Relaxed point defects in HfTiC (C2/m)

Each is one defect in a periodic cell, named by the atoms that it adds and removes. Nearby atoms may have rearranged, and its site needn't be the most stable one. Unless it was free, the lattice is the bulk crystal's, which may come from another functional.

Sb in place of one Hf atom (C18Hf17SbTi18), relaxed in r2SCAN:
54
Lattice="-9.5356 0 -5.5402 3.6307 -4.7598 11.0082 7.2614 0 22.0164" pbc="T T T"
Sb -8.292 0 -3.483
C -4.815 0 -2.777
Ti -3.912 0 -0.785
C -0.113 0 -0.062
C -5.138 -1.585 -0.02
Ti -6.365 0 0.75
Hf -4.155 -1.592 1.979
C -0.455 -1.599 2.736
C -5.514 0 2.737
Hf -1.735 0 3.481
Ti -4.688 -3.2 4.725
Ti 0.473 -1.592 4.714
Ti -4.667 0 4.727
C -0.754 -3.17 5.492
C -0.736 0 5.469
Ti -1.972 -1.566 6.235
Hf 0.219 -3.179 7.488
Hf -4.926 -1.615 7.472
Hf 0.237 0 7.485
C -1.13 -1.585 8.238
Hf -2.505 -3.153 9.009
Hf 2.65 -1.589 9.015
Hf -2.511 0 8.975
Ti -0.282 -1.572 10.234
C -1.508 -3.174 10.988
C 3.629 -1.607 11.02
C -1.529 0 10.977
Ti -2.751 -1.596 11.738
Ti 2.401 -3.2 11.772
Ti 2.406 0 11.768
Hf -0.524 -3.168 12.987
Hf -0.528 0 12.962
C 3.176 -3.161 13.744
C -1.887 -1.583 13.733
C 3.277 0 13.757
Hf 1.869 -1.547 14.524
Ti 4.104 -3.167 15.722
Ti -1.058 -1.559 15.734
Ti 4.108 0 15.755
C 2.877 -1.59 16.5
Ti 1.659 -3.194 17.244
Ti 1.62 0 17.241
Hf -1.295 -3.145 18.48
Hf 3.849 -1.581 18.496
C 2.5 -3.175 19.246
Hf 6.251 0 19.949
Hf 6.281 -3.171 20.023
Hf 1.125 -1.607 20.017
Ti 3.349 -3.188 21.242
C 7.26 -3.153 22.028
Ti 0.879 -3.164 22.746
Ti 6.032 -1.56 22.78
C 1.743 -3.177 24.741
Hf 5.499 -3.213 25.532

Sb in place of one Ti atom (C18Hf18SbTi17), relaxed in r2SCAN:
54
Lattice="-9.5356 0 -5.5402 3.6307 -4.7598 11.0082 7.2614 0 22.0164" pbc="T T T"
Hf -8.636 0 -3.533
C -4.459 0 -2.541
Ti -3.848 0 -0.607
C -5.146 -1.586 -0.01
C -0.117 0 -0.014
Ti -6.378 0 0.758
Hf -4.169 -1.606 1.999
C -5.52 0 2.742
Hf -1.774 0 3.506
Ti -4.735 -3.166 4.704
Ti 0.552 -1.51 4.671
Ti -4.688 0 4.731
C -0.506 -3.075 5.486
C -0.737 0 5.481
Ti -1.932 -1.608 6.212
Hf 0.283 -3.164 7.489
Hf -4.945 -1.573 7.482
Hf 0.241 0 7.483
C -1.124 -1.613 8.212
Hf -2.424 -3.239 8.971
Hf 2.629 -1.573 9.013
Hf -2.494 0 8.955
Ti -0.276 -1.574 10.244
C -1.515 -3.174 10.998
C 3.605 -1.579 11.024
C -1.53 0 10.964
Ti -2.757 -1.597 11.713
Ti 2.35 -3.151 11.756
Ti 2.373 0 11.778
Hf -0.539 -3.154 13.007
Hf -0.549 0 12.95
C 3.205 -3.164 13.739
C -1.916 -1.576 13.722
C 3.236 0 13.791
Hf 1.903 -1.597 14.576
Ti 4.183 -3.25 15.679
Ti -1.104 -1.594 15.713
Ti 4.136 0 15.771
C 3.125 -1.685 16.494
Sb 0.934 0 16.939
Ti 1.699 -3.152 17.22
Hf -1.314 -3.186 18.49
Hf 3.914 -1.596 18.497
C 2.507 -3.146 19.22
Hf 6.259 -3.187 20.022
Hf 1.207 -1.521 19.98
Hf 6.25 0 19.991
Ti 3.355 -3.185 21.252
C 7.236 -3.181 22.032
Ti 0.874 -3.163 22.721
Ti 5.981 -1.609 22.764
C 1.714 -3.183 24.731
C 6.836 -1.596 24.747
Hf 5.534 -3.162 25.584

Sb in place of one C atom (C17Hf18SbTi18), relaxed in r2SCAN:
54
Lattice="-9.5356 0 -5.5402 3.6307 -4.7598 11.0082 7.2614 0 22.0164" pbc="T T T"
Hf -4.165 -1.565 1.936
C -0.403 -1.608 2.814
Ti -4.5 -2.841 4.58
Ti 0.47 -1.602 4.79
Sb -5.895 -4.757 5.47
C -0.764 -3.188 5.529
C -5.901 -1.531 5.47
Ti -2.005 -1.574 6.261
Hf 0.215 -3.154 7.49
Hf -4.893 -1.58 7.499
Hf -4.846 -4.757 7.868
C -1.135 -4.757 8.239
C -1.133 -1.575 8.239
Hf -2.481 -3.152 8.991
Hf 2.628 -1.579 8.98
Ti -0.242 -4.757 10.21
Ti -0.26 -1.574 10.219
C -1.5 -3.188 10.951
Ti -2.759 -4.757 11.704
Ti -2.735 -1.601 11.688
Ti 2.236 -2.845 11.899
Hf -0.534 -3.19 12.944
C -1.925 -4.757 13.683
C -1.863 -1.608 13.665
C 3.228 -3.146 13.822
Hf 1.843 -4.757 14.542
Hf 1.9 -1.565 14.544
Ti -0.869 -1.914 15.588
Ti -1.032 -4.757 15.69
Ti 4.101 -3.153 15.798
C 2.852 -4.757 16.531
C -2.27 -3.224 16.478
C 2.866 -1.567 16.537
Ti 1.626 -3.18 17.269
Hf 3.866 -4.757 18.506
Hf -1.262 -3.175 18.508
Hf 3.846 -1.6 18.498
C 2.498 -3.18 19.248
Hf 1.13 -4.757 19.991
Hf 6.259 -3.175 19.988
Hf 1.15 -1.602 19.999
Ti 3.371 -3.181 21.227
C 2.144 -4.757 21.965
C 2.13 -1.566 21.959
Ti 0.896 -3.153 22.697
Ti 6.027 -4.757 22.806
Ti 5.867 -1.91 22.907
Hf 3.153 -4.757 23.954
C 1.767 -3.146 24.673
C 6.921 -4.757 24.812
Hf 5.531 -3.19 25.552
Ti 7.755 -4.757 26.791
Ti 5.238 -4.757 28.284
Hf 9.843 -4.757 30.631
